Relaxed structures from a DFT study of Al(CH3CH(CH2)CH3)3 adsorbed on Al/Ni-terminated NiAl(110) precovered with 1.8 (Cp) per nm²

They can include metastable forms and reference structures, such as a clean host or a free molecule. Learned potentials proposed many of the starting structures, and made any amorphous part.

A slab (Al57C27H42Ni56), relaxed in rev-vdW-DF2 with the first 56 atoms held:
182
Lattice="14.112 0 0 -4.704 11.6418 0 0 0 27.5" pbc="T T F"
Ni 0 0 6
Ni 7.056 0 6
Al 4.704 0.832 6
Al 11.76 0.832 6
Ni 2.352 1.663 6
Ni 9.408 1.663 6
Al 0 2.495 6
Al 7.056 2.495 6
Ni 4.704 3.326 6
Ni 11.76 3.326 6
Al 2.352 4.158 6
Al 9.408 4.158 6
Ni 0 4.989 6
Ni 7.056 4.989 6
Al -2.352 5.821 6
Al 4.704 5.821 6
Ni 2.352 6.652 6
Ni 9.408 6.652 6
Al 0 7.484 6
Al 7.056 7.484 6
Ni -2.352 8.316 6
Ni 4.704 8.316 6
Al 2.352 9.147 6
Al 9.408 9.147 6
Ni 0 9.979 6
Ni 7.056 9.979 6
Al -2.352 10.81 6
Al 4.704 10.81 6
Ni 3.528 0 8.037
Ni 10.584 0 8.037
Al 1.176 0.832 8.037
Al 8.232 0.832 8.037
Ni 5.88 1.663 8.037
Ni 12.936 1.663 8.037
Al 3.528 2.495 8.037
Al 10.584 2.495 8.037
Ni 1.176 3.326 8.037
Ni 8.232 3.326 8.037
Al -1.176 4.158 8.037
Al 5.88 4.158 8.037
Ni 3.528 4.989 8.037
Ni 10.584 4.989 8.037
Al 1.176 5.821 8.037
Al 8.232 5.821 8.037
Ni -1.176 6.652 8.037
Ni 5.88 6.652 8.037
Al 3.528 7.484 8.037
Al 10.584 7.484 8.037
Ni 1.176 8.316 8.037
Ni 8.232 8.316 8.037
Al -1.176 9.147 8.037
Al 5.88 9.147 8.037
Ni -3.528 9.979 8.037
Ni 3.528 9.979 8.037
Al 1.176 10.81 8.037
Al 8.232 10.81 8.037
Al 11.767 0.833 10.043
Ni 2.342 1.642 10.025
Al 0.001 2.489 10.043
Ni 11.765 3.325 10.033
Al 9.439 4.173 10.048
Ni -0.013 4.978 10.023
Ni 9.415 6.648 10.024
Al -0.023 7.471 10.03
Al 2.345 9.152 10.039
Ni -0.006 9.982 10.021
Ni 7.085 9.973 10.026
Al 4.714 10.815 10.023
Al 4.723 0.843 10.071
Ni 9.408 1.68 10.051
Al 7.057 2.481 10.086
Ni 4.702 3.33 10.095
Al 2.363 4.156 10.073
Ni 7.069 5.011 10.063
Al 4.708 5.821 10.106
Al 11.755 5.811 10.078
Ni 2.368 6.638 10.068
Al 7.039 7.471 10.076
Ni -2.375 8.312 10.072
Ni 4.709 8.299 10.075
Al 9.424 9.152 10.089
Al -2.378 10.786 10.075
Ni 7.05 0.014 10.154
Ni -4.693 11.629 10.163
Ni 10.586 0.012 11.947
Ni 1.145 8.277 11.924
Ni 3.541 10.017 11.931
Ni -1.18 11.618 11.924
Ni 12.952 1.645 11.963
Ni 1.136 3.316 11.965
Ni 8.309 3.362 11.953
Ni -1.176 6.641 12.002
Ni 8.226 8.292 11.955
Ni 5.876 1.637 12.139
Al 3.477 2.463 12.097
Al 5.955 4.121 12.067
Ni 3.535 4.964 12.113
Ni 10.61 4.951 12.081
Al 1.144 5.793 12.092
Ni 5.916 6.628 12.139
Al -1.152 9.125 12.127
Al 5.892 9.19 12.096
Ni -3.529 9.974 12.146
Al 8.289 0.848 12.214
Al 1.196 0.871 12.249
Al 10.625 2.486 12.184
Al -1.178 4.137 12.185
Al 8.313 5.818 12.165
Al 10.578 7.432 12.156
Al 3.471 7.564 12.158
Al 1.159 10.727 12.212
Al 8.176 10.804 12.236
C 5.185 5.456 14.066
C 3.74 5.322 14.208
H -0.952 6.599 14.196
C 5.532 6.852 14.223
C 6.07 1.305 14.321
C -3.748 10.297 14.34
H 5.879 4.668 14.385
C 7.503 1.326 14.493
H 5.43 2.16 14.548
C 3.243 6.642 14.51
C 4.305 7.555 14.514
C 8.933 10.248 14.509
C 0.956 11.582 14.546
C 1.338 0.029 14.571
H 8.1 2.234 14.573
H 3.259 4.418 14.581
H 6.507 7.193 14.56
H 8.357 9.325 14.579
H -3.096 9.449 14.553
H 2.363 0.377 14.689
H 8.1 5.956 14.711
H 2.206 6.886 14.734
H -0.075 11.249 14.656
C 7.943 0.013 14.762
C 0.176 0.785 14.812
H 10.395 2.224 14.765
H 4.235 8.613 14.761
C 2.103 10.803 14.793
C 8.463 11.553 14.767
H 12.131 0.203 14.927
Al 10.441 4.806 14.941
H 4.272 11.354 14.931
H 0.139 1.856 15.003
H 12.041 2.777 14.965
H 2.106 9.734 14.991
H 7.931 4.278 15.218
H 10.99 7.266 15.218
C -1.085 6.569 15.31
C 11.024 2.901 15.386
H -0.554 4.454 15.394
C 8.514 5.2 15.41
H -1.133 8.754 15.42
H 0.832 5.548 15.596
C -2.574 6.37 15.578
H 0.497 8.067 15.596
C -0.235 5.413 15.831
C -0.567 7.907 15.844
H 7.477 7.68 16.415
H 9.253 7.625 16.553
H 11.375 6.366 16.68
H 11.402 1.296 16.784
H 8.925 1.689 16.802
C 11.02 2.337 16.828
H 6.079 5.58 16.828
H -0.324 5.329 16.926
C 8.257 5.692 16.859
H -0.67 7.957 16.942
C 8.317 7.22 16.964
C 9.618 2.262 17.436
H -1.117 3.091 17.387
H 6.871 4.08 17.375
C 6.923 5.179 17.415
H 9.054 5.3 17.522
H 9.193 3.266 17.576
C 11.961 3.102 17.76
H 11.651 4.156 17.858
H 8.238 7.549 18.012
H 9.649 1.775 18.423
H 6.777 5.487 18.464
H 11.959 2.657 18.767

A slab (Al57C27H42Ni56), relaxed in rev-vdW-DF2 with the first 56 atoms held:
182
Lattice="14.112 0 0 -4.704 11.6418 0 0 0 27.5" pbc="T T F"
Ni 0 0 6
Ni 7.056 0 6
Al 4.704 0.832 6
Al 11.76 0.832 6
Ni 2.352 1.663 6
Ni 9.408 1.663 6
Al 0 2.495 6
Al 7.056 2.495 6
Ni 4.704 3.326 6
Ni 11.76 3.326 6
Al 2.352 4.158 6
Al 9.408 4.158 6
Ni 0 4.989 6
Ni 7.056 4.989 6
Al -2.352 5.821 6
Al 4.704 5.821 6
Ni 2.352 6.652 6
Ni 9.408 6.652 6
Al 0 7.484 6
Al 7.056 7.484 6
Ni -2.352 8.316 6
Ni 4.704 8.316 6
Al 2.352 9.147 6
Al 9.408 9.147 6
Ni 0 9.979 6
Ni 7.056 9.979 6
Al -2.352 10.81 6
Al 4.704 10.81 6
Ni 3.528 0 8.037
Ni 10.584 0 8.037
Al 1.176 0.832 8.037
Al 8.232 0.832 8.037
Ni 5.88 1.663 8.037
Ni 12.936 1.663 8.037
Al 3.528 2.495 8.037
Al 10.584 2.495 8.037
Ni 1.176 3.326 8.037
Ni 8.232 3.326 8.037
Al -1.176 4.158 8.037
Al 5.88 4.158 8.037
Ni 3.528 4.989 8.037
Ni 10.584 4.989 8.037
Al 1.176 5.821 8.037
Al 8.232 5.821 8.037
Ni -1.176 6.652 8.037
Ni 5.88 6.652 8.037
Al 3.528 7.484 8.037
Al 10.584 7.484 8.037
Ni 1.176 8.316 8.037
Ni 8.232 8.316 8.037
Al -1.176 9.147 8.037
Al 5.88 9.147 8.037
Ni -3.528 9.979 8.037
Ni 3.528 9.979 8.037
Al 1.176 10.81 8.037
Al 8.232 10.81 8.037
Al 11.765 0.834 10.044
Ni 2.34 1.642 10.025
Al -0.001 2.49 10.043
Ni 11.764 3.326 10.033
Al 9.44 4.175 10.048
Ni -0.015 4.979 10.023
Ni 9.415 6.651 10.024
Al -0.023 7.472 10.031
Al 2.345 9.153 10.039
Ni -0.007 9.983 10.022
Ni 7.084 9.973 10.026
Al 4.713 10.816 10.023
Al 4.722 0.844 10.071
Ni 9.407 1.681 10.051
Al 7.057 2.483 10.085
Ni 4.703 3.329 10.095
Al 2.36 4.156 10.068
Ni 7.072 5.013 10.062
Al 4.71 5.822 10.107
Al 11.755 5.812 10.078
Ni 2.37 6.639 10.07
Al 7.038 7.472 10.079
Ni -2.375 8.313 10.07
Ni 4.709 8.3 10.076
Al 9.424 9.154 10.089
Al -2.378 10.786 10.074
Ni 7.048 0.017 10.155
Ni -4.694 11.631 10.163
Ni 10.583 0.013 11.948
Ni 1.146 8.28 11.924
Ni 3.54 10.018 11.932
Ni -1.182 11.619 11.923
Ni 12.951 1.647 11.964
Ni 1.135 3.318 11.964
Ni 8.31 3.365 11.951
Ni -1.177 6.642 12.001
Ni 8.228 8.295 11.955
Ni 5.87 1.649 12.137
Al 3.473 2.467 12.092
Al 5.955 4.13 12.064
Ni 3.525 4.964 12.105
Ni 10.612 4.955 12.082
Al 1.141 5.795 12.09
Ni 5.92 6.625 12.149
Al -1.153 9.124 12.127
Al 5.891 9.191 12.098
Ni -3.529 9.98 12.145
Al 8.285 0.85 12.214
Al 10.623 2.487 12.186
Al -1.179 4.138 12.186
Al 8.317 5.822 12.165
Al 10.58 7.437 12.157
Al 3.473 7.565 12.161
Al 1.159 10.731 12.21
Al 8.175 10.806 12.234
Al 1.194 0.873 12.25
C 5.25 5.488 14.065
C 3.808 5.285 14.194
H -0.901 6.573 14.217
C 5.527 6.897 14.228
C 6.049 1.34 14.31
C -3.739 10.32 14.342
H 5.977 4.734 14.394
C 7.482 1.345 14.492
H 5.42 2.2 14.547
C 3.249 6.577 14.496
C 4.265 7.542 14.508
C 8.942 10.252 14.504
C 0.92 11.62 14.534
C 1.327 0.057 14.573
H 8.088 2.247 14.575
H 3.374 4.361 14.578
H 6.483 7.286 14.567
H 8.379 9.322 14.573
H -3.076 9.481 14.554
H -0.115 11.298 14.636
H 2.347 0.419 14.699
H 8.1 5.992 14.721
H 2.2 6.77 14.715
C 7.907 0.028 14.764
C 0.154 0.798 14.809
H 10.358 2.252 14.76
H 4.143 8.593 14.766
C 2.057 10.829 14.787
C 8.453 11.551 14.76
H 12.116 0.187 14.918
Al 10.448 4.833 14.946
H 4.232 11.359 14.94
H 0.104 1.868 15
H 12.013 2.775 14.969
H 2.046 9.76 14.987
H 11.044 7.283 15.211
H 7.944 4.321 15.259
C -1.046 6.549 15.329
C 10.996 2.916 15.386
H -0.555 4.425 15.423
C 8.527 5.249 15.425
H -1.052 8.734 15.425
C -2.541 6.379 15.582
H 0.561 8.016 15.638
H 0.848 5.491 15.652
C -0.227 5.378 15.866
C -0.511 7.879 15.866
H 7.546 7.758 16.401
H 9.321 7.673 16.529
H 11.397 6.385 16.682
H 11.335 1.298 16.779
H 8.869 1.73 16.797
C 10.973 2.347 16.825
H 6.11 5.701 16.854
C 8.29 5.764 16.869
H -0.338 5.296 16.959
C 8.381 7.291 16.952
H -0.634 7.937 16.961
C 9.568 2.299 17.428
H -1.152 3.062 17.397
H 6.87 4.19 17.415
C 6.948 5.289 17.441
H 9.083 5.363 17.533
H 9.16 3.312 17.556
C 11.924 3.09 17.765
H 11.632 4.149 17.866
H 8.315 7.638 17.995
H 9.587 1.821 18.42
H 6.817 5.614 18.486
H 11.91 2.641 18.77

A slab (Al57C27H42Ni56), relaxed in rev-vdW-DF2 with the first 56 atoms held:
182
Lattice="14.112 0 0 -4.704 11.6418 0 0 0 27.5" pbc="T T F"
Ni 0 0 6
Ni 7.056 0 6
Al 4.704 0.832 6
Al 11.76 0.832 6
Ni 2.352 1.663 6
Ni 9.408 1.663 6
Al 0 2.495 6
Al 7.056 2.495 6
Ni 4.704 3.326 6
Ni 11.76 3.326 6
Al 2.352 4.158 6
Al 9.408 4.158 6
Ni 0 4.989 6
Ni 7.056 4.989 6
Al -2.352 5.821 6
Al 4.704 5.821 6
Ni 2.352 6.652 6
Ni 9.408 6.652 6
Al 0 7.484 6
Al 7.056 7.484 6
Ni -2.352 8.316 6
Ni 4.704 8.316 6
Al 2.352 9.147 6
Al 9.408 9.147 6
Ni 0 9.979 6
Ni 7.056 9.979 6
Al -2.352 10.81 6
Al 4.704 10.81 6
Ni 3.528 0 8.037
Ni 10.584 0 8.037
Al 1.176 0.832 8.037
Al 8.232 0.832 8.037
Ni 5.88 1.663 8.037
Ni 12.936 1.663 8.037
Al 3.528 2.495 8.037
Al 10.584 2.495 8.037
Ni 1.176 3.326 8.037
Ni 8.232 3.326 8.037
Al -1.176 4.158 8.037
Al 5.88 4.158 8.037
Ni 3.528 4.989 8.037
Ni 10.584 4.989 8.037
Al 1.176 5.821 8.037
Al 8.232 5.821 8.037
Ni -1.176 6.652 8.037
Ni 5.88 6.652 8.037
Al 3.528 7.484 8.037
Al 10.584 7.484 8.037
Ni 1.176 8.316 8.037
Ni 8.232 8.316 8.037
Al -1.176 9.147 8.037
Al 5.88 9.147 8.037
Ni -3.528 9.979 8.037
Ni 3.528 9.979 8.037
Al 1.176 10.81 8.037
Al 8.232 10.81 8.037
Al 4.729 0.822 10.042
Al 11.764 0.823 10.013
Al 7.07 2.501 10.042
Ni 7.062 4.982 10.021
Al 11.747 5.804 10.041
Ni 9.417 6.66 10.038
Al -0.006 7.476 10.025
Al 7.062 7.478 10.022
Ni -0.01 9.963 10.025
Ni 7.047 9.972 10.018
Ni 9.409 11.613 10.004
Ni 7.089 0.002 10.07
Ni 2.361 1.682 10.088
Ni 9.434 1.702 10.069
Al -0.002 2.491 10.055
Ni 4.682 3.326 10.108
Ni 11.706 3.291 10.056
Al 2.349 4.155 10.149
Al 9.387 4.152 10.069
Ni 0.004 4.964 10.05
Al 4.694 5.813 10.087
Ni 2.382 6.654 10.088
Ni 4.722 8.339 10.13
Al 2.378 9.17 10.082
Al 9.432 9.151 10.083
Al -2.369 10.782 10.066
Al 4.707 10.818 10.075
Ni -2.358 8.302 10.161
Ni 10.633 0.083 11.937
Ni 12.869 1.64 11.927
Ni 1.152 8.294 11.928
Ni 8.215 8.29 11.934
Ni -1.169 11.611 11.918
Al 1.129 0.8 12.043
Ni 5.939 1.659 11.968
Ni 10.547 4.961 11.961
Ni -1.194 6.652 11.953
Ni 5.918 6.71 11.957
Al 8.275 0.879 12.113
Ni 1.015 3.309 12.132
Ni 8.223 3.333 12.091
Al -1.273 4.165 12.078
Al 5.919 4.189 12.099
Al 8.224 5.824 12.139
Al 1.132 5.85 12.097
Ni -3.51 9.934 12.136
Ni 3.583 10.011 12.114
Al 1.161 10.811 12.12
Al 8.226 10.814 12.107
Al 3.59 2.395 12.166
Ni 3.543 5.065 12.175
Al 10.563 7.41 12.244
Al 3.546 7.521 12.184
Al -1.115 9.132 12.243
Al 5.966 9.191 12.227
Al 10.574 2.488 12.754
C 1.238 4.252 14.047
C 1.662 2.885 14.123
C 2.456 5.1 14.062
C 3.12 2.84 14.191
C 3.591 4.223 14.156
C 3.854 9.738 14.28
C -3.336 9.618 14.351
H 3.208 10.602 14.42
H 1.031 2.091 14.525
H 12.999 2.596 14.489
Al 7.868 3.318 14.475
H 0.298 4.604 14.475
H 2.441 6.079 14.536
C 3.431 8.387 14.542
C 5.273 9.775 14.524
H -3.995 10.471 14.519
H 4.547 4.524 14.585
H 9.333 7.919 14.64
H 2.383 8.097 14.625
C 10.368 8.25 14.561
C -1.913 9.654 14.572
H -1.318 10.565 14.637
H 5.862 10.689 14.577
H 8.962 5.521 14.737
H 12.268 0.272 14.833
H 5.568 1.193 14.847
H 3.633 2.076 14.772
C 10.86 2.681 14.786
H 7.226 5.747 14.801
C -2.597 7.483 14.854
C 4.567 7.627 14.889
C -1.471 8.346 14.859
C 5.699 8.478 14.871
H 10.616 3.742 14.986
H -2.579 6.41 15.036
H 4.584 6.57 15.143
H -0.442 8.049 15.053
H 6.723 8.178 15.09
H 8.105 0.875 15.152
C 12.283 2.393 15.315
C 8.052 5.175 15.275
H 10.138 2.073 15.364
C 7.522 1.694 15.616
C 12.456 0.925 15.7
C 6.071 1.224 15.838
H 1.7 10.693 15.751
H 13.477 0.719 16.062
H -1.524 4.367 16.211
H 5.278 3.21 16.344
C 1.286 11.452 16.43
H 11.752 0.647 16.504
C 12.659 3.302 16.489
H 7.996 1.862 16.605
H 0.242 11.17 16.646
C 5.311 2.187 16.75
C 8.172 5.604 16.749
H -0.422 3.109 16.831
H 8.385 6.694 16.753
H 4.273 1.858 16.917
H 10.295 5.131 16.947
H 6.015 5.857 17.02
H 11.982 3.138 17.343
H 1.852 11.396 17.375
H 9.208 3.831 17.484
C 9.344 4.925 17.459
C 6.877 5.405 17.536
H 5.802 2.238 17.736
H 6.668 4.336 17.68
H 9.437 5.279 18.497
H 6.949 5.867 18.532

A slab (Al57C27H42Ni56), relaxed in rev-vdW-DF2 with the first 56 atoms held:
182
Lattice="14.112 0 0 -4.704 11.6418 0 0 0 27.5" pbc="T T F"
Ni 0 0 6
Ni 7.056 0 6
Al 4.704 0.832 6
Al 11.76 0.832 6
Ni 2.352 1.663 6
Ni 9.408 1.663 6
Al 0 2.495 6
Al 7.056 2.495 6
Ni 4.704 3.326 6
Ni 11.76 3.326 6
Al 2.352 4.158 6
Al 9.408 4.158 6
Ni 0 4.989 6
Ni 7.056 4.989 6
Al -2.352 5.821 6
Al 4.704 5.821 6
Ni 2.352 6.652 6
Ni 9.408 6.652 6
Al 0 7.484 6
Al 7.056 7.484 6
Ni -2.352 8.316 6
Ni 4.704 8.316 6
Al 2.352 9.147 6
Al 9.408 9.147 6
Ni 0 9.979 6
Ni 7.056 9.979 6
Al -2.352 10.81 6
Al 4.704 10.81 6
Ni 3.528 0 8.037
Ni 10.584 0 8.037
Al 1.176 0.832 8.037
Al 8.232 0.832 8.037
Ni 5.88 1.663 8.037
Ni 12.936 1.663 8.037
Al 3.528 2.495 8.037
Al 10.584 2.495 8.037
Ni 1.176 3.326 8.037
Ni 8.232 3.326 8.037
Al -1.176 4.158 8.037
Al 5.88 4.158 8.037
Ni 3.528 4.989 8.037
Ni 10.584 4.989 8.037
Al 1.176 5.821 8.037
Al 8.232 5.821 8.037
Ni -1.176 6.652 8.037
Ni 5.88 6.652 8.037
Al 3.528 7.484 8.037
Al 10.584 7.484 8.037
Ni 1.176 8.316 8.037
Ni 8.232 8.316 8.037
Al -1.176 9.147 8.037
Al 5.88 9.147 8.037
Ni -3.528 9.979 8.037
Ni 3.528 9.979 8.037
Al 1.176 10.81 8.037
Al 8.232 10.81 8.037
Al 11.765 0.853 10.023
Ni 9.423 1.701 9.993
Al -0.003 2.499 10.036
Ni 11.755 3.34 10.034
Al 2.331 4.158 10.031
Al 9.428 4.184 10.05
Ni -0.022 4.99 10.035
Ni 7.086 5.009 10.016
Al 4.703 5.826 10.038
Ni 2.333 6.654 10.046
Ni 9.41 6.657 10.019
Al -0.042 7.474 10.026
Al 7.053 7.493 10.03
Ni -2.379 8.335 10.044
Ni 7.034 0.001 10.148
Al 4.712 0.838 10.144
Ni 2.35 1.629 10.083
Al 7.063 2.508 10.06
Ni 4.717 3.311 10.061
Al 11.744 5.825 10.083
Ni 4.696 8.336 10.137
Al 2.351 9.151 10.081
Al 9.419 9.166 10.093
Ni -0.018 10.002 10.082
Ni 7.068 9.997 10.076
Al -2.369 10.813 10.144
Al 4.687 10.816 10.053
Ni 9.396 11.628 10.12
Ni 10.6 0.066 11.912
Ni 12.914 1.698 11.949
Ni 3.505 4.981 11.938
Ni 1.084 8.239 11.923
Ni 8.188 8.294 11.945
Ni 1.129 3.344 11.966
Ni 8.282 3.408 11.959
Ni -1.194 6.656 12.012
Ni 5.885 6.69 11.955
Al 8.308 0.899 12.057
Ni 5.996 1.797 12.127
Al 3.478 2.569 12.098
Al 5.89 4.252 12.092
Ni 10.546 4.974 12.075
Al 10.555 7.447 12.138
Al -1.217 9.135 12.107
Ni 3.58 9.97 12.064
Ni 3.447 0.099 12.171
Al 1.097 0.888 12.198
Al 10.585 2.521 12.199
Al -1.204 4.166 12.176
Al 1.153 5.788 12.163
Al 8.237 5.857 12.201
Al 3.485 7.425 12.167
Al 5.895 9.168 12.195
Ni -3.602 9.993 12.184
Al 1.187 10.731 12.154
Al 8.158 10.855 12.239
C 3.874 1.23 14.04
C 6.209 1.002 14.126
C 5.158 1.964 14.059
C -0.529 11.461 14.119
H -1.279 6.57 14.204
C 0.93 11.292 14.173
C 3.856 9.674 14.271
H 1.967 8.45 14.371
C 3.057 8.484 14.365
H 8.121 9.137 14.402
C 8.649 10.092 14.424
C -4.022 10.204 14.423
H 7.196 1.246 14.527
H 2.988 1.679 14.491
H 10.442 2.049 14.523
H 5.234 2.97 14.475
C 5.217 9.273 14.537
H 3.49 10.68 14.466
C 3.919 7.384 14.618
H -3.366 9.349 14.595
H -1.189 10.73 14.583
H 7.71 5.726 14.706
C 5.243 7.88 14.734
Al 10.133 4.654 14.835
H 3.608 6.351 14.767
H 6.023 9.963 14.766
H 1.352 10.54 14.845
C 8.11 11.36 14.768
C -3.729 11.541 14.847
H 7.06 11.631 14.847
H 7.669 3.981 14.872
H 6.126 7.277 14.931
C -0.221 0.6 15.027
H 11.926 2.83 15.024
H 1.955 0.263 15.123
H -0.314 1.648 15.306
C 10.844 2.785 15.255
H -0.743 4.383 15.261
C 8.162 4.889 15.282
C -1.413 6.467 15.313
H 10.633 7.103 15.324
H 0.559 5.559 15.546
C 11.218 6.192 15.574
H -1.556 8.635 15.566
H 0.108 8.002 15.686
C -0.498 5.331 15.765
C -0.948 7.79 15.929
H 9.046 0.798 16.053
H 5.613 5.308 16.339
C 10.649 2.147 16.649
H 11.339 1.282 16.731
H 8.471 2.368 16.666
H 6.1 3.636 16.718
H 11.083 6.065 16.671
H 7.393 7.234 16.683
C 9.232 1.585 16.804
C 7.744 5.079 16.758
H -0.588 5.167 16.852
C 6.273 4.694 16.975
H -1.044 7.765 17.027
H 9.052 6.798 17.138
C 7.999 6.507 17.25
H 8.345 4.404 17.395
H 12.048 3.457 17.691
H 9.082 1.137 17.799
C 11.014 3.094 17.794
H 10.355 3.976 17.818
H 5.963 4.841 18.022
H 7.727 6.614 18.312
H 10.928 2.587 18.768

A slab (Al57C27H42Ni56), relaxed in rev-vdW-DF2 with the first 56 atoms held:
182
Lattice="14.112 0 0 -4.704 11.6418 0 0 0 27.5" pbc="T T F"
Ni 0 0 6
Ni 7.056 0 6
Al 4.704 0.832 6
Al 11.76 0.832 6
Ni 2.352 1.663 6
Ni 9.408 1.663 6
Al 0 2.495 6
Al 7.056 2.495 6
Ni 4.704 3.326 6
Ni 11.76 3.326 6
Al 2.352 4.158 6
Al 9.408 4.158 6
Ni 0 4.989 6
Ni 7.056 4.989 6
Al -2.352 5.821 6
Al 4.704 5.821 6
Ni 2.352 6.652 6
Ni 9.408 6.652 6
Al 0 7.484 6
Al 7.056 7.484 6
Ni -2.352 8.316 6
Ni 4.704 8.316 6
Al 2.352 9.147 6
Al 9.408 9.147 6
Ni 0 9.979 6
Ni 7.056 9.979 6
Al -2.352 10.81 6
Al 4.704 10.81 6
Ni 3.528 0 8.037
Ni 10.584 0 8.037
Al 1.176 0.832 8.037
Al 8.232 0.832 8.037
Ni 5.88 1.663 8.037
Ni 12.936 1.663 8.037
Al 3.528 2.495 8.037
Al 10.584 2.495 8.037
Ni 1.176 3.326 8.037
Ni 8.232 3.326 8.037
Al -1.176 4.158 8.037
Al 5.88 4.158 8.037
Ni 3.528 4.989 8.037
Ni 10.584 4.989 8.037
Al 1.176 5.821 8.037
Al 8.232 5.821 8.037
Ni -1.176 6.652 8.037
Ni 5.88 6.652 8.037
Al 3.528 7.484 8.037
Al 10.584 7.484 8.037
Ni 1.176 8.316 8.037
Ni 8.232 8.316 8.037
Al -1.176 9.147 8.037
Al 5.88 9.147 8.037
Ni -3.528 9.979 8.037
Ni 3.528 9.979 8.037
Al 1.176 10.81 8.037
Al 8.232 10.81 8.037
Al 4.687 0.816 10.015
Ni 2.356 1.662 9.995
Al 0.014 2.5 10.018
Ni -0.012 4.977 10.023
Al -2.338 5.831 10.025
Ni 9.409 6.693 10.036
Al -0.001 7.475 10.047
Ni 4.717 8.274 10.044
Al 2.345 9.136 10.029
Ni 0.012 9.978 10.017
Al 4.696 10.799 10.022
Ni 2.335 11.625 10.046
Al 11.766 0.846 10.051
Ni 9.411 1.672 10.137
Al 7.073 2.482 10.089
Ni 4.709 3.332 10.097
Ni 11.769 3.353 10.054
Al 2.363 4.157 10.085
Al 9.409 4.155 10.068
Ni 7.023 4.968 10.119
Al 4.704 5.8 10.144
Ni 2.361 6.619 10.072
Al 7.057 7.476 10.094
Ni -2.356 8.335 10.075
Al 9.42 9.165 10.141
Ni 7.102 9.971 10.078
Al -2.356 10.805 10.087
Ni 9.409 11.627 10.096
Ni 10.528 0.021 11.931
Ni 5.8 1.567 11.93
Ni 12.998 1.724 11.939
Ni 3.5 9.956 11.948
Ni 3.577 0.001 11.985
Ni 1.136 3.309 11.972
Ni 10.654 5.031 11.955
Al 8.287 5.797 12.027
Ni -1.2 6.638 11.994
Ni 1.194 8.3 11.964
Al 1.223 0.86 12.105
Al 3.483 2.453 12.114
Ni 8.321 3.281 12.087
Al 1.09 5.815 12.116
Al 3.501 7.517 12.102
Al 10.615 7.458 12.111
Ni 8.214 8.295 12.138
Al -1.086 9.141 12.109
Al 5.836 9.205 12.054
Al 8.182 0.765 12.186
Al 10.674 2.495 12.212
Al 5.915 4.041 12.165
Al -1.159 4.174 12.218
Ni 3.402 5.003 12.173
Ni 5.896 6.703 12.156
Ni -3.395 9.962 12.175
Al 1.177 10.762 12.208
Al 8.174 10.928 12.184
C 6.057 5.912 14.143
C 3.705 6.008 14.087
C 4.948 6.818 14.086
C 9.129 8.159 14.065
C 10.398 8.93 14.07
C 8.055 9.102 14.149
C 5.551 4.529 14.189
C 4.085 4.627 14.152
C -4.049 10.321 14.171
C 8.605 10.459 14.221
C 8.613 2.989 14.285
H 6.842 1.618 14.513
C 7.925 1.74 14.468
C 10.014 2.718 14.504
H 8.169 3.966 14.469
H 2.777 6.388 14.518
H 9.08 7.159 14.494
H 4.965 7.822 14.514
H -2.796 8.524 14.498
H 7.069 8.852 14.542
H 3.439 3.86 14.579
H 7.025 6.193 14.563
H -0.292 7.734 14.592
H -3.37 11.055 14.604
C 8.884 0.735 14.738
H 10.768 3.487 14.662
C 10.165 1.343 14.77
H 6.022 3.792 14.846
H 8.14 11.228 14.841
H 1.223 3.97 14.905
H 3.966 11.324 14.908
H 11.107 0.839 14.972
H 0.669 1.558 14.971
H -1.16 3.115 15.054
H 0.874 6.607 15.215
H 10.103 5.548 15.531
C -0.071 7.121 15.486
Al -1.397 5.636 15.633
H 1.645 9.277 15.584
H 2.226 1.853 15.794
C 1.139 2.044 15.842
C 0.808 3.54 15.842
C -0.712 3.766 15.83
H -0.883 9.768 15.821
H 10.695 7.092 16.139
C 10.834 6 16.227
C 1.569 8.735 16.543
H 2.371 7.979 16.563
C 0.188 8.078 16.669
C -0.898 9.156 16.741
H 0.749 1.563 16.755
H -1.13 3.385 16.785
H -1.905 8.722 16.839
H 2.568 4.078 17.032
C 1.476 4.226 17.038
H 1.286 5.31 17.055
H 9.281 3.839 17.155
H 1.758 9.45 17.36
H 10.978 3.465 17.509
H 0.173 7.516 17.624
H -0.739 9.833 17.595
C 10.478 5.59 17.678
C 10.131 4.106 17.802
H 1.09 3.804 17.981
H 9.575 6.155 17.982
H -1.592 5.405 18.443
H -2.274 7.047 18.59
C 11.595 5.975 18.655
H 9.861 3.851 18.838
H 11.316 5.755 19.697
